Relaxed structures from a DFT study of gaseous HfCl3(O2CH); name: trichloro(formato)hafnium

They can include metastable forms and fragments. An ion may have rearranged or come apart. Learned potentials proposed many of the starting structures.

The cation of HfCl3(O2CH) (1 C, 3 Cl, 1 H, 1 Hf and 2 O atoms, charge +1, doublet), relaxed in ωB97X-D3(BJ):
8
pbc="F F F"
Hf 0.389 0.664 -0.232
Cl -0.284 2.157 -1.801
Cl 1.52 1.674 1.66
Cl 2.784 0.291 -0.195
O -1.241 -0.162 0.825
C -1.14 -1.241 0.15
O -0.202 -1.304 -0.715
H -1.826 -2.077 0.307

The anion of HfCl3(O2CH) (1 C, 3 Cl, 1 H, 1 Hf and 2 O atoms, charge -1, doublet), relaxed in ωB97X-D3(BJ):
8
pbc="F F F"
Hf 0.915 0.348 -0.307
Cl -0.136 0.815 -2.46
Cl 1.728 -0.152 1.939
Cl 3.079 1.119 -1.055
O -1.152 0.674 0.634
C -1.426 -0.543 0.481
O -0.598 -1.337 -0.037
H -2.41 -0.923 0.804

The neutral form of HfCl2(O2CH) (1 C, 2 Cl, 1 H, 1 Hf and 2 O atoms, doublet), relaxed in ωB97X-D3(BJ):
7
pbc="F F F"
Hf 0.249 0.607 -0.882
Cl -1.403 1.834 -1.98
Cl 2.436 0.7 -1.69
O -0.409 -1.302 0.013
C -0.331 -0.812 1.176
O 0.039 0.39 1.306
H -0.579 -1.418 2.056

The cation of HfCl2(O2CH) (1 C, 2 Cl, 1 H, 1 Hf and 2 O atoms, charge +1, singlet), relaxed in ωB97X-D3(BJ):
7
pbc="F F F"
Hf 0.346 0.543 -0.799
Cl -1.042 1.868 -2.015
Cl 2.53 0.457 -1.417
O -0.476 -1.236 -0.08
C -0.479 -0.748 1.104
O -0.033 0.442 1.252
H -0.846 -1.327 1.955

The anion of HfCl2(O2CH) (1 C, 2 Cl, 1 H, 1 Hf and 2 O atoms, charge -1, singlet), relaxed in ωB97X-D3(BJ):
7
pbc="F F F"
Hf 0.25 0.607 -0.841
Cl -1.343 1.417 -2.443
Cl 2.474 1.337 -1.37
O -1.267 -0.489 0.404
C -0.353 -0.859 1.189
O 0.849 -0.528 1.001
H -0.61 -1.486 2.059
